Relaxed crystal structures

Mn3Pd5 (Cmmm), relaxed in revTPSS:
{"group": "Cmmm", "cell": {"a": 7.497, "b": 7.8, "c": 3.903}, "sites": [["Mn", "2a", 0, 0, 0], ["Mn", "4j", 0, 0.2598, 0.5], ["Pd", "2b", 0.5, 0, 0], ["Pd", "4e", 0.25, 0.25, 0], ["Pd", "4h", 0.2375, 0, 0.5]]}

Co3Zn5 (Cmmm), relaxed in r2SCAN:
{"group": "Cmmm", "cell": {"a": 7.292, "b": 7.396, "c": 3.704}, "sites": [["Co", "2a", 0, 0, 0], ["Co", "4j", 0, 0.2541, 0.5], ["Zn", "2b", 0.5, 0, 0], ["Zn", "4e", 0.25, 0.25, 0], ["Zn", "4h", 0.2384, 0, 0.5]]}
